Relaxed structures from a DFT study of an O vacancy near the interface of SiO2 on Si3N4

They can include metastable forms and reference structures, such as a clean host or a free molecule. Learned potentials proposed many of the starting structures, and made any amorphous part.

A periodic cell (H22N162O149Si194), relaxed in HSE06:
527
Lattice="11.3 11.3 0 -11.3 11.3 0 0.0291 0.0511 25.4063" pbc="T T T"
O 6.301 10.142 0.138
O -4.999 10.151 0.144
Si -4.435 8.631 0.242
O -2.276 5.887 0.345
Si 6.864 8.623 0.251
Si -8.086 9.732 0.314
Si 3.214 9.717 0.298
O -0.805 10.591 0.327
O 10.495 10.587 0.331
N 1.79 6.472 0.356
N -0.588 7.872 0.44
O -2.29 17.199 0.362
N 1.792 17.777 0.356
N -0.582 19.17 0.445
Si -1.666 2.257 0.702
Si -1.67 13.559 0.699
O 4.997 5.918 0.798
N -7.108 8.37 0.814
N 4.191 8.364 0.819
O 5.009 17.219 0.777
N 1.674 9.264 0.873
N 1.676 20.57 0.886
O -0.221 2.957 0.966
O -0.22 14.255 0.95
Si 1.149 2.032 1.072
N -7.523 11.146 1.096
N 3.774 11.139 1.075
Si 1.152 13.334 1.062
Si -5.17 16.096 1.089
Si 6.14 16.094 1.067
N -3.004 3.096 1.292
Si 3.481 3.835 1.336
Si -5.792 10.913 1.291
Si 5.505 10.911 1.279
N -3.002 14.401 1.301
Si 3.483 15.142 1.327
Si -1.292 6.611 1.405
Si -1.292 17.916 1.415
N -5.031 12.339 1.631
N 6.266 12.337 1.617
O -8.744 13.847 1.685
O 2.556 13.854 1.677
N -6.21 14.814 1.733
N 5.094 14.816 1.714
N -4.674 7.966 1.826
N 6.623 7.966 1.836
N -2.036 12.178 1.83
N 9.263 12.175 1.831
Si -0.678 11.134 1.884
Si 10.621 11.131 1.888
N -0.095 5.512 2.008
Si 1.524 6.136 1.977
N -0.095 16.814 2.012
Si 1.525 17.439 1.977
Si -3.524 12.901 2.084
Si 7.772 12.898 2.076
N 0.677 0.885 2.221
N 0.68 12.189 2.213
N 2.715 4.966 2.345
N 2.72 16.271 2.342
N -4.184 5.284 2.418
Si -6.267 8.419 2.375
Si 5.029 8.421 2.38
N -4.188 16.585 2.434
Si 1.303 9.196 2.571
Si 1.304 20.498 2.582
Si -5.781 13.458 2.732
Si 5.517 13.46 2.716
Si -3.266 3.894 2.802
N -6.096 10.057 2.805
N 5.199 10.062 2.797
Si -3.265 15.198 2.811
Si -3.906 6.923 2.945
N -2.152 7.106 2.889
H -1.028 9.059 2.935
N -0.317 9.777 2.852
Si -7.544 11.022 2.891
Si 3.75 11.025 2.874
N -2.153 18.411 2.9
H -1.028 20.358 2.946
N -0.318 21.076 2.859
Si -3.908 18.225 2.958
N 1.474 7.548 3.082
N 1.474 18.848 3.086
N -4.224 13.85 3.42
N 7.072 13.848 3.41
Si -0.321 4.617 3.458
H 3.615 6.899 3.476
N -8.917 10.186 3.518
N 2.381 10.187 3.506
Si -0.32 15.922 3.464
H 3.62 18.191 3.467
N -6.993 12.567 3.641
N 4.302 12.571 3.623
N 0.874 3.423 3.745
N -1.81 3.845 3.737
N -6.897 7.486 3.685
N 4.4 7.492 3.694
N 0.876 14.726 3.741
N -1.809 15.151 3.746
Si 0.707 1.692 3.834
Si 0.71 12.995 3.826
Si 2.38 15.54 3.849
Si 2.377 4.238 3.853
H -1.572 1.873 4.104
H -1.565 13.19 4.102
N -0.837 1.277 4.45
N -0.836 12.584 4.441
Si -1.646 6.717 4.524
Si -1.649 18.019 4.535
N -0.141 5.997 4.642
N -4.478 7.375 4.57
N 6.819 7.382 4.582
N -0.142 17.3 4.649
N 2.411 5.665 4.735
Si 1.341 6.918 4.727
N 2.41 16.965 4.734
Si 1.342 18.219 4.73
N -9.342 12.439 4.908
N 1.961 12.44 4.898
N 3.428 3.522 4.998
N 3.43 14.824 4.993
N -2.862 5.554 5.103
Si -9.408 10.715 5.104
Si 1.892 10.716 5.094
Si -7.778 13.16 5.112
Si 3.524 13.16 5.1
N -2.871 16.858 5.109
Si -6.058 7.201 5.153
Si 5.238 7.205 5.162
H -3.883 13.764 5.201
H 7.415 13.759 5.198
Si -2.272 4.02 5.454
Si -2.275 15.327 5.462
N 0.323 10.415 5.666
N 0.324 21.706 5.675
N -2.039 7.781 5.832
Si -1.02 11.611 5.772
Si 10.28 11.601 5.78
N -2.041 19.077 5.847
Si -3.515 6.847 5.91
Si -3.521 18.149 5.922
Si 3.306 4.986 5.962
N 4.865 5.662 6.021
N -3.241 14.016 5.962
N 8.061 14.009 5.956
Si 3.309 16.287 5.959
N 4.869 16.961 6.013
N 1.857 7.693 6.215
N -8.227 10.139 6.241
N 3.066 10.138 6.238
N 1.862 18.995 6.217
N -2.383 10.685 6.267
N 8.917 10.676 6.275
H -0.46 5.006 6.366
H -5.748 10.669 6.428
H 5.548 10.664 6.422
H -0.466 16.323 6.371
N -6.233 8.27 6.547
N 5.058 8.271 6.557
N -1.13 4.302 6.652
N -7.127 12.832 6.691
N 4.177 12.829 6.678
N -1.137 15.622 6.661
Si -7.94 8.52 6.796
Si 3.35 8.52 6.8
Si -2.008 9.086 6.88
Si -2.012 20.38 6.896
Si -7.021 11.129 6.975
Si 4.276 11.127 6.967
N -0.572 0.843 7.318
N -0.571 12.155 7.308
N 2.283 5.164 7.374
N -4.294 6.549 7.384
Si 0.351 10.643 7.372
N 2.289 16.469 7.374
Si -5.512 16.569 7.433
Si 5.796 16.567 7.423
N -4.303 17.852 7.397
Si 0.35 21.931 7.381
Si 7.468 13.784 7.546
Si -3.835 13.791 7.551
N 6.064 14.838 7.643
Si 1.831 6.787 7.742
N -3.604 9.161 7.728
N 7.687 9.157 7.736
Si -3.321 10.896 7.744
Si 7.974 10.89 7.747
N -5.241 14.841 7.656
Si 1.841 18.091 7.746
Si -4.966 8.129 7.837
Si 6.321 8.131 7.852
N -0.543 9.285 7.937
N -4.506 12.171 7.918
N 6.793 12.166 7.913
N -0.547 20.577 7.952
N -9.67 11.501 8.136
N 1.628 11.514 8.132
Si -6.626 13.844 8.097
Si 4.677 13.843 8.081
Si -1.046 3.789 8.24
Si -1.046 15.103 8.247
N 0.588 3.152 8.268
N 3.165 7.686 8.329
N 0.587 14.464 8.264
N 3.178 18.99 8.327
Si 0.533 1.488 8.407
Si 0.531 12.8 8.4
N -2.371 2.708 8.499
N -2.372 14.023 8.498
Si 1.957 4.061 8.632
Si 1.96 15.364 8.629
N -7.086 10.839 8.701
N 4.21 10.845 8.695
N 4.913 16.837 8.842
N 4.903 5.541 8.852
N 0.58 6.951 8.932
N -8.033 14.388 8.893
N 3.268 14.386 8.875
N 0.593 18.248 8.943
N -2.417 11.166 9.178
N 8.872 11.154 9.185
Si -5.638 11.668 9.238
Si 5.659 11.669 9.232
Si 0.238 8.606 9.286
Si 0.239 19.899 9.299
Si 4.296 7.012 9.445
Si -8.71 10.964 9.427
Si 2.587 10.975 9.424
Si 4.314 18.311 9.435
N -5.657 8.133 9.452
N 5.616 8.143 9.465
N -1.08 4.857 9.582
Si 9.41 12.75 9.572
Si -1.891 12.765 9.567
N -1.073 16.161 9.597
H -6.024 16.281 9.609
H 5.281 16.274 9.598
N -6.213 13.152 9.717
N 5.093 13.158 9.703
N 1.686 9.553 9.852
N 1.689 20.843 9.858
N -0.213 1.258 9.962
N -0.214 12.575 9.957
H -1.925 4.824 10.131
H -1.922 16.136 10.141
N 1.706 4.837 10.158
Si 0.243 5.743 10.194
N 1.712 16.128 10.164
Si 0.255 17.041 10.207
N -4.818 10.645 10.286
N 6.464 10.649 10.295
Si -7.747 13.587 10.424
Si 3.563 13.598 10.41
Si -3.237 11.19 10.67
Si 8.05 11.181 10.677
N -8.9 12.284 10.659
N 2.403 12.3 10.658
Si -5.382 9.121 10.826
Si 5.872 9.138 10.841
N -0.4 8.687 10.874
N -0.394 19.976 10.893
N 3.863 6.484 11.039
H -2.501 7.038 11.024
N -2.864 12.892 10.958
N 8.447 12.875 10.969
N 3.875 17.783 11.025
H -2.489 18.321 11.032
Si 2.931 16.322 11.347
Si 0.649 0.856 11.364
Si 2.918 5.014 11.353
Si 1.165 9.22 11.449
Si 0.645 12.171 11.359
Si 1.177 20.51 11.458
N -7.688 14.749 11.736
N 3.667 14.777 11.708
N -0.136 6.258 11.828
Si -1.329 7.543 11.75
N -0.113 17.56 11.845
Si -1.325 18.83 11.769
O 7.059 8.747 11.914
O -4.187 8.762 11.904
N -6.763 9.13 11.895
N 4.479 9.165 11.913
N -2.559 10.79 12.225
N 8.706 10.767 12.236
Si -7.508 7.624 12.308
Si 3.756 7.638 12.315
N -10.354 10.672 12.265
N 0.94 10.686 12.258
N 2.03 8.022 12.383
N 2.068 19.332 12.396
Si -2.224 12.509 12.475
Si 9.084 12.481 12.486
N -0.503 1.595 12.585
N -0.514 12.921 12.579
O 2.219 5.421 12.775
O 2.247 16.733 12.778
Si 1.146 6.626 12.921
O 5.615 16.029 12.937
Si 1.175 17.939 12.933
Si 7.443 9.938 12.998
Si -3.809 9.954 12.993
N -5.165 11.07 13.014
N 6.093 11.061 13.025
O -5.822 16.008 13.009
N -1.677 8.173 13.302
Si -6.61 10.205 13.277
Si 4.618 10.242 13.307
Si -6.902 14.801 13.328
Si 4.523 14.837 13.252
N -1.721 19.441 13.318
O -7.952 11.075 13.406
H -1.109 8.99 13.496
O 3.272 11.126 13.49
O -3.293 12.996 13.63
O 8.019 12.981 13.633
O 5.383 13.531 13.592
H -1.138 20.237 13.552
Si -9.505 10.774 13.732
O -5.978 13.526 13.673
N -6.626 7.04 13.752
N 4.626 7.064 13.767
Si 1.71 10.764 13.77
Si -5.27 5.954 13.912
O -3.829 6.757 13.887
Si -4.808 12.465 13.947
Si 6.506 12.452 13.938
Si -5.35 17.244 13.94
O -3.895 18.026 13.896
Si 0.107 1.848 14.14
Si 0.115 13.202 14.12
O 1.16 14.421 14.209
O 0.828 3.263 14.44
O 0.847 6.897 14.506
Si -2.864 7.944 14.511
O -10.043 12.071 14.467
O 0.859 18.248 14.505
Si -2.928 19.217 14.512
O 3.382 3.686 14.638
N 7.554 9.43 14.644
N -3.688 9.453 14.641
O 0.951 11.898 14.592
O 3.589 15.05 14.606
O 1.521 9.446 14.652
O 1.527 20.818 14.69
N -6.397 9.54 14.872
N 4.843 9.561 14.9
O -1.084 1.574 15.176
Si -6.744 7.921 15.234
O -1.062 13.437 15.18
O -5.066 5.151 15.317
Si 4.506 7.937 15.253
Si 1.525 8.051 15.444
Si 2.236 14.619 15.418
O -5.153 16.459 15.354
Si 1.558 19.392 15.443
O -4.874 11.834 15.456
O 6.409 11.838 15.452
Si 2.015 3.44 15.569
Si -4.976 10.198 15.617
Si 6.285 10.203 15.626
O 3.036 7.652 15.844
O 3.075 18.987 15.812
O -2.146 7.759 15.942
O -2.226 19.043 15.954
O 2.414 13.205 16.244
O -5.626 7.392 16.313
O 5.613 7.408 16.344
O -9.099 13.34 16.438
O 1.536 15.702 16.455
Si -4.91 5.968 16.7
Si -4.997 17.275 16.735
Si -1.108 1.868 16.753
O -0.671 5.858 16.834
Si -1.059 13.292 16.781
O -0.806 17.111 16.832
O 0.807 8.292 16.858
O 0.843 19.589 16.868
O -0.762 3.395 17.038
Si 0.301 4.599 17.192
Si -1.93 6.79 17.217
O -5.125 9.97 17.227
O 6.155 9.993 17.241
O -2.545 12.86 17.164
O 8.693 12.86 17.189
Si -2.026 18.086 17.236
O -3.405 6.081 17.298
O 0.089 12.275 17.261
O -3.499 17.391 17.343
Si 1.694 12.222 17.37
Si 0.209 15.984 17.389
O 0.006 0.998 17.523
O -9.378 10.634 17.538
O 1.978 10.603 17.48
Si -9.685 12.255 17.539
O -0.714 14.678 17.491
O 5.526 16.45 17.75
O -5.85 16.433 17.777
Si 1.231 9.277 18.086
Si 1.203 20.578 18.113
O -6.625 14.093 18.424
O 4.689 14.12 18.379
O -1.606 7.516 18.646
Si -5.442 10.764 18.61
Si 5.824 10.783 18.625
Si -3.318 13.094 18.55
Si 7.956 13.097 18.588
O -4.028 14.549 18.593
O 7.281 14.564 18.645
O -4.443 11.995 18.708
O 2.267 12.9 18.728
O -1.669 18.806 18.657
O -0.234 20.982 18.742
O 0.624 4.746 18.772
O -0.183 9.71 18.753
O -6.893 11.457 18.773
O 4.372 11.483 18.758
O 6.817 12.015 18.759
Si -5.499 15.21 18.759
Si 5.809 15.231 18.751
O -9.017 12.841 18.889
O 0.576 16.392 18.893
O 2.128 8.405 19.146
Si 3.831 12.967 19.13
Si -7.436 12.924 19.203
O 2.083 19.721 19.199
Si -1.299 8.841 19.546
Si -1.347 20.133 19.552
O -2.239 12.806 19.709
O 9.05 12.797 19.727
O -2.719 9.566 19.775
O 8.539 9.569 19.781
O -5.242 9.824 19.918
O 6.016 9.839 19.935
O 3.832 6.535 20.202
O -5.54 15.924 20.2
O 5.723 15.945 20.187
O 3.823 17.881 20.211
Si 0.753 4.849 20.379
Si 2.481 7.428 20.412
Si 0.728 16.277 20.493
Si 2.49 18.784 20.478
O 1.899 3.773 20.739
O 1.264 6.372 20.696
O -7.292 13.389 20.744
O 3.922 13.431 20.673
O 1.834 15.122 20.723
Si -3.914 9.836 20.85
Si 7.35 9.841 20.861
O 1.299 17.749 20.911
Si 4.843 5.611 21.092
O -0.684 8.737 21.057
Si 4.823 16.933 21.088
O -0.721 20.03 21.058
O -0.627 4.466 21.202
Si -2.321 12.287 21.239
Si 8.96 12.276 21.255
O -0.654 15.848 21.283
Si 3.182 3.224 21.548
O -3.622 11.32 21.484
O 7.652 11.32 21.501
Si 3.127 14.558 21.51
O 10.224 11.342 21.616
O -1.052 11.357 21.605
O 2.797 8.371 21.702
O 2.863 19.758 21.727
O 4.019 4.54 21.991
O -5.521 6.552 21.982
O 5.782 6.552 21.98
O -4.027 8.713 22.01
O 7.254 8.715 22.02
O -2.333 13.7 22.033
O 3.977 15.861 21.967
Si -0.459 9.953 22.138
O 8.964 13.687 22.051
Si -0.479 21.239 22.143
Si -1.244 3.537 22.424
O 1.12 10.246 22.372
O 1.098 21.55 22.37
Si -1.263 14.853 22.454
O 2.655 13.772 22.814
Si -4.494 7.41 22.875
Si 6.803 7.405 22.883
O -8.618 13.757 22.852
O -0.001 2.683 22.982
Si -9.126 9.206 22.972
Si 2.167 9.16 22.954
O -0.017 13.993 22.996
O -3.216 6.492 23.271
O -3.22 17.785 23.281
O -1.173 9.466 23.5
O -1.181 20.749 23.508
O -1.953 4.351 23.637
Si 1.409 2.943 23.686
Si 1.402 14.251 23.681
O -1.982 15.63 23.683
O 1.452 4.621 23.753
O 1.245 8.121 23.795
O 1.445 15.929 23.754
O 1.267 19.446 23.804
O 3.67 6.545 24.021
O 3.212 9.774 24.048
O 3.667 17.854 24.014
O -8.095 9.832 24.068
Si -2.956 5.36 24.414
N -5.192 7.795 24.391
N 6.109 7.781 24.402
Si -2.972 16.663 24.437
Si 2.535 5.503 24.592
Si 2.533 16.812 24.588
H -1.746 1.836 24.731
H -1.763 13.132 24.732
O 1.482 1.894 24.918
O 1.496 13.198 24.909
O -4.363 4.758 25.005
O -4.378 16.064 25.026
Si -6.595 7.169 25.135
Si 4.703 7.161 25.145
Si -1.345 9.272 25.09
Si -1.346 20.566 25.099
O 3.348 4.237 25.195
O 3.346 15.545 25.187
Si 1.065 7.985 25.389
O -2.863 8.888 25.353
O 8.438 8.881 25.37
Si 1.071 19.294 25.396
